Relaxed point defects in TeO3 (R-3c)

Each is one defect in a periodic cell, named by the atoms that it adds and removes. Nearby atoms may have rearranged, and its site needn't be the most stable one. Unless it was free, the lattice is the bulk crystal's, which may come from another functional.

Sb in place of one Te atom (O48SbTe15, charge +1), loosely relaxed in HSE06:
64
Lattice="-4.9447 -8.5644 0 -9.8894 0 0 -4.9447 -2.8548 -8.7193" pbc="T T T"
Te -12.33 -7.068 -8.7
Te -9.87 -2.874 -8.688
Sb -5.133 -2.851 -8.434
O -8.35 -8.416 -7.691
O -13.285 -8.342 -7.658
O -15.753 -7.311 -7.663
O -15.462 -10.001 -7.621
O -10.596 -9.801 -7.647
O -10.783 -7.187 -7.607
O -8.097 -5.764 -7.633
O -12.996 -5.641 -7.628
O -5.889 -4.327 -7.555
O -10.815 -4.102 -7.593
O -8.311 -3.068 -7.611
O -13.328 -2.969 -7.508
Te -14.825 -8.564 -6.555
Te -9.863 -8.473 -6.54
Te -7.455 -4.374 -6.513
Te -12.373 -4.246 -6.492
O -13.878 -9.843 -5.508
O -8.977 -9.773 -5.46
O -16.381 -8.708 -5.46
O -11.411 -8.686 -5.465
O -9.19 -7.085 -5.452
O -6.732 -2.894 -5.519
O -14.215 -7.137 -5.449
O -6.569 -5.603 -5.366
O -11.451 -5.534 -5.4
O -13.911 -4.477 -5.373
O -8.997 -4.409 -5.426
O -11.712 -2.839 -5.391
Te -7.355 -1.461 -4.459
Te -7.435 -9.943 -4.367
Te -9.869 -5.7 -4.353
Te -4.976 -5.743 -4.328
O -12.909 -8.582 -3.417
O -8.066 -8.531 -3.266
O -10.738 -7.007 -3.29
O -5.565 -4.287 -3.257
O -8.311 -2.695 -3.327
O -3.363 -2.661 -3.267
O -5.841 -1.603 -3.313
O -10.776 -1.514 -3.282
O -5.877 -6.981 -3.202
O -8.358 -5.844 -3.209
O -10.545 -4.302 -3.248
O -13.349 -5.976 -3.143
Te -12.268 -7.239 -2.258
Te -9.885 -2.836 -2.291
Te -4.928 -2.84 -2.196
Te -7.438 -7.139 -2.118
O -14.01 -8.148 -1.415
O -9.061 -1.063 -1.163
O -11.435 -8.453 -1.089
O -9.02 -7.281 -1.064
O -11.812 -5.83 -1.06
O -6.815 -5.651 -1.088
O -3.997 -4.116 -1.128
O -11.405 -2.98 -1.122
O -6.485 -2.98 -1.109
O -4.3 -1.427 -1.086
O -6.594 -8.403 -1
O -8.978 -3.898 -1.034
Te -12.348 -4.287 -0.035

Sb in place of one Te atom (O48SbTe15, charge -1), relaxed in HSE06:
64
Lattice="-4.9447 -8.5644 0 -9.8894 0 0 -4.9447 -2.8548 -8.7193" pbc="T T T"
O -15.467 -9.988 -7.63
O -10.54 -9.956 -7.607
O -13.275 -8.402 -7.626
O -8.328 -8.391 -7.625
O -15.746 -7.299 -7.629
O -10.81 -7.282 -7.625
O -12.987 -5.714 -7.628
O -8.062 -5.723 -7.624
O -5.879 -4.152 -7.605
O -10.784 -4.121 -7.621
O -13.236 -3.018 -7.607
O -8.34 -3.021 -7.628
Te -14.832 -8.564 -6.542
Te -9.899 -8.572 -6.547
Te -12.36 -4.268 -6.547
Te -7.402 -4.289 -6.548
O -13.916 -9.825 -5.452
O -16.385 -8.73 -5.455
O -14.2 -7.141 -5.452
O -9.266 -7.142 -5.452
O -11.44 -5.534 -5.452
O -13.918 -4.453 -5.452
O -8.962 -4.457 -5.455
O -8.964 -9.826 -5.449
O -11.441 -8.714 -5.425
O -6.512 -5.552 -5.422
O -11.714 -2.866 -5.422
O -6.787 -2.852 -5.449
Te -14.832 -5.71 -4.361
Te -9.888 -5.71 -4.361
Te -12.359 -1.427 -4.361
Te -7.415 -1.427 -4.361
O -12.988 -8.568 -3.272
O -8.06 -8.553 -3.3
O -10.812 -6.963 -3.266
O -5.856 -6.965 -3.27
O -13.262 -5.868 -3.3
O -8.335 -5.886 -3.269
O -10.508 -4.277 -3.27
O -5.574 -4.278 -3.27
O -8.333 -2.704 -3.296
O -3.389 -2.689 -3.267
O -10.81 -1.592 -3.273
O -5.858 -1.594 -3.269
Te -7.413 -7.152 -2.175
Te -12.372 -7.13 -2.174
Te -4.942 -2.855 -2.18
Te -9.877 -2.847 -2.174
O -11.434 -8.399 -1.094
O -6.536 -8.402 -1.117
O -13.895 -7.267 -1.117
O -8.989 -7.299 -1.1
O -11.713 -5.696 -1.097
O -6.787 -5.706 -1.093
O -8.965 -4.137 -1.098
O -4.028 -4.12 -1.092
O -11.448 -3.028 -1.097
O -6.5 -3.018 -1.096
O -9.234 -1.465 -1.112
O -4.307 -1.431 -1.092
Te -12.359 -4.282 -0.001
Te -7.415 -4.283 -0.001
Sb -9.887 0 -0.002
Te -4.942 0 -0.001

Sb in place of one Te atom (O48SbTe15, atomic moments summing to 0.8 μB), loosely relaxed in HSE06:
64
Lattice="-4.9447 -8.5644 0 -9.8894 0 0 -4.9447 -2.8548 -8.7193" pbc="T T T"
O -8.01 -5.667 -7.651
O -15.462 -9.996 -7.618
O -10.526 -9.98 -7.606
O -13.272 -8.401 -7.625
O -8.316 -8.374 -7.62
O -15.74 -7.294 -7.623
O -10.802 -7.289 -7.634
O -12.988 -5.713 -7.636
O -5.852 -4.181 -7.604
O -10.792 -4.119 -7.621
O -13.288 -3.027 -7.592
O -8.319 -3.035 -7.624
Te -9.893 -8.568 -6.55
Te -14.825 -8.565 -6.538
Te -12.368 -4.278 -6.548
Te -7.505 -4.293 -6.457
O -13.904 -9.829 -5.451
O -16.381 -8.736 -5.455
O -9.267 -7.113 -5.469
O -13.97 -4.456 -5.502
O -6.776 -2.865 -5.458
O -8.965 -9.815 -5.447
O -11.439 -8.716 -5.435
O -14.207 -7.136 -5.448
O -11.465 -5.548 -5.441
O -6.532 -5.545 -5.422
O -9.048 -4.425 -5.42
O -11.731 -2.876 -5.426
Te -12.353 -9.976 -4.354
Te -4.941 -5.708 -4.353
Te -12.358 -1.428 -4.362
Te -9.918 -5.724 -4.338
O -12.988 -8.553 -3.264
O -8.059 -8.553 -3.296
O -10.79 -7.005 -3.266
O -5.859 -6.967 -3.27
O -8.345 -5.881 -3.274
O -13.235 -5.848 -3.325
O -5.57 -4.281 -3.263
O -8.325 -2.704 -3.3
O -3.385 -2.691 -3.265
O -10.804 -1.595 -3.277
O -5.853 -1.592 -3.275
O -10.529 -4.286 -3.248
Te -7.422 -7.15 -2.177
Te -12.345 -7.107 -2.194
Te -4.937 -2.852 -2.177
Te -9.869 -2.843 -2.178
O -13.882 -7.166 -1.155
O -11.457 -8.381 -1.078
O -6.524 -8.409 -1.107
O -8.986 -7.298 -1.088
O -11.68 -5.681 -1.112
O -6.786 -5.714 -1.094
O -8.961 -4.128 -1.101
O -4.01 -4.106 -1.081
O -11.419 -2.989 -1.057
O -6.492 -3.019 -1.095
O -9.227 -1.444 -1.112
O -4.31 -1.418 -1.094
Sb -14.767 -8.474 -0.092
Te -9.894 -8.562 -0.001
Te -12.338 -4.283 -0.005
Te -7.412 -4.285 -0.004
